Relaxed structures from a DFT study of one Pd atom on free-standing monolayer h-BN with a Stone-Wales defect

They can include metastable forms and reference structures, such as a clean host or a free molecule. Learned potentials proposed many of the starting structures, and made any amorphous part.

A slab (B36N36Pd), relaxed in r2SCAN+rVV10:
73
Lattice="14.9964 0 0 -7.4982 12.9873 0 0 0 14" pbc="T T F"
B 9.338 0.36 5.928
B 11.835 0.359 5.915
B 14.332 0.359 5.936
N -0.662 1.803 5.937
N 9.338 1.803 5.928
N 11.836 1.802 5.917
B 0.587 2.527 5.944
B 8.088 2.524 5.938
B 10.587 2.524 5.919
B 13.086 2.524 5.923
N -1.911 3.967 5.919
N 0.588 3.969 5.93
N 3.088 3.97 5.938
N 5.589 3.97 5.94
N 8.088 3.967 5.929
N 10.587 3.967 5.918
B -0.661 4.689 5.922
B 1.838 4.69 5.93
B 4.339 4.69 5.933
B 6.839 4.689 5.929
B 9.337 4.689 5.921
B 11.836 4.689 5.918
N -3.16 6.131 5.922
N -0.66 6.131 5.922
N 1.839 6.132 5.923
N 4.338 6.132 5.922
N 6.838 6.132 5.92
N 9.337 6.131 5.921
B -1.91 6.852 5.925
B 0.589 6.853 5.923
B 3.089 6.853 5.92
B 5.588 6.853 5.917
B 8.087 6.852 5.919
B 10.587 6.853 5.928
N -4.409 8.294 5.944
N -1.908 8.294 5.935
N 0.59 8.295 5.925
N 3.088 8.295 5.915
N 5.587 8.295 5.911
N 8.086 8.294 5.921
B -0.659 9.016 5.934
B 1.839 9.017 5.92
B 4.338 9.017 5.911
B 6.837 9.016 5.915
B 9.335 9.014 5.941
N -0.657 10.459 5.942
N 1.84 10.46 5.922
N 4.337 10.46 5.91
N 6.835 10.459 5.917
B 0.591 11.182 5.934
B 3.089 11.182 5.915
B 5.586 11.181 5.913
B 8.083 11.179 5.944
N 0.592 12.625 5.94
N 3.089 12.625 5.917
N 5.585 12.624 5.917
B 1.824 0.367 6.02
B 4.353 0.368 6.032
B 6.842 0.359 5.959
N 1.837 1.811 5.967
N 4.341 1.811 5.978
N 6.839 1.803 5.958
B 3.088 2.529 5.961
B 5.59 2.527 5.959
B -3.157 9.014 5.95
N -5.666 10.454 5.961
N -3.153 10.454 5.973
B -4.41 11.165 6.026
B -1.906 11.179 5.965
N -6.918 12.622 5.956
N -4.409 12.626 5.97
N -1.901 12.623 5.979
Pd -4.418 12.611 8.09

A slab (B36N36Pd), relaxed in r2SCAN+rVV10:
73
Lattice="14.9964 0 0 -7.4982 12.9873 0 0 0 14" pbc="T T F"
Pd -2.143 4.138 5.391
N 0.683 4.12 6.937
N 1.985 1.978 6.971
B 0.757 2.717 7.027
B 3.23 2.631 7.08
N 3.202 4.064 7.066
B 1.939 4.798 7.065
B -0.597 4.755 7.172
N 4.406 1.834 7.336
N 1.893 6.207 7.316
B 1.77 0.652 7.432
N -0.34 1.887 7.389
B 4.434 4.723 7.363
N -0.633 6.191 7.378
B 0.618 6.903 7.443
B 4.288 0.401 7.546
B 5.672 2.523 7.47
N -1.781 3.913 7.46
N 5.673 3.966 7.471
B 11.925 4.657 7.547
N 6.911 1.791 7.64
B 13.285 2.418 7.553
N 4.392 6.134 7.597
B -1.888 6.889 7.584
B 3.133 6.866 7.6
N -4.553 12.724 7.636
B 6.855 0.356 7.732
N 0.3 0.622 7.66
B 8.188 2.484 7.721
N 8.18 3.924 7.724
N 10.698 3.902 7.719
B 6.922 4.653 7.683
N -3.107 6.123 7.657
N -1.926 8.337 7.703
N 0.591 8.326 7.676
B -0.671 9.049 7.732
N -1.944 12.658 7.702
N 12.027 1.707 7.828
N 9.453 1.758 7.82
B 10.739 2.451 7.788
B 9.437 4.633 7.771
B 10.635 6.838 7.821
B -3.189 9.061 7.819
N -3.24 10.523 7.82
N -0.689 10.49 7.817
B -1.959 11.216 7.78
B 9.413 0.32 7.925
N 6.896 6.08 7.864
N 9.408 6.08 7.858
B 5.628 6.79 7.895
N -4.41 8.297 7.91
N 3.091 8.267 7.904
B 1.843 9.012 7.869
B 0.584 11.182 7.901
B -4.529 11.259 7.865
N 0.62 12.622 7.874
B 8.149 6.786 7.98
N 1.833 10.449 8.008
B 11.986 0.262 8.089
B 9.327 9.003 8.094
N -5.744 10.475 8.122
N 3.173 12.579 8.094
N 5.58 8.181 8.211
N 8.117 8.213 8.19
B 4.329 8.923 8.189
B 3.097 11.133 8.171
B 7.127 12.541 8.183
N 5.679 12.431 8.346
B 6.834 8.853 8.372
N 4.297 10.348 8.372
B 7.934 11.066 8.362
B 5.548 11.002 8.498
N 6.788 10.245 8.609
